Crystal record: Fr4Au4SeS3 (Imm2)

Fr4Au4SeS3 was modelled from FrAuSe (Cmcm; itself a constructed crystal) by replacing 75% of the Se by S in an ordered pattern.

How was it computed?
The geometry is from r2SCAN (our DFT code, 500 eV cutoff) under symmetry constraints. Single-point runs followed with the hybrid HSE06 (VASP). Values from PBEsol (our DFT code) and r2SCAN+rVV10 (our DFT code) follow a separate relaxation.

Computing times, on virtual CPUs of a shared AMD EPYC server
Method | k-points | One run
r2SCAN (our DFT code) | 4×4×4 | 79 s on 2 CPUs
PBEsol (our DFT code) | 4×4×4 | 1.8 min on 1 CPU
r2SCAN+rVV10 (our DFT code) | 4×4×4 | 37 s on 2 CPUs
HSE06 (VASP) | 2×2×2 | not given
One run is the wall time to compute the 12-atom cell from scratch, at fixed geometry with those k-points, plus any analysis of its bands, orbitals and charges, which differs between methods.

The formation energy's elemental references include the S8 molecule.

Where are the atoms?
Orthorhombic, Imm2 (No. 44), with a = 7.262 Å, b = 13.892 Å, c = 8.696 Å
S 4d (0, 0.2457, 0.182), 2a (0, 0, 0.820)
Se 2b (1/2, 0, 0.315)
Au 4d (0, 0.3696, 0.003), 4d (0, 0.1231, 0.000)
Fr 4d (0, 0.2486, 0.627), 2a (0, 0, 0.375), 2b (0, 1/2, 0.365)

What does the calculation predict?
Property | r2SCAN | HSE06 | PBEsol | r2SCAN+rVV10
Band gap (eV) | 2.02 | 2.59 | 1.55 | 1.98
Formation energy (eV/atom) | −0.875 | n/a | −0.701 | −0.866
Volume per atom (Å³) | 36.55 | n/a | 34.86 | 34.67
Harmonic-mean electron mass (m_e) | 0.374 | n/a | 0.355 | 0.363
Harmonic-mean hole mass (m_e) | 0.92 | n/a | 0.83 | 0.90
Mean electronic permittivity | 4.19 | n/a | 4.73 | n/a

In r2SCAN the gap is indirect; the valence edge is mainly S p and Au d.

What is known of its stability?
At 0 K, r2SCAN finds a vibration that is very soft or unstable.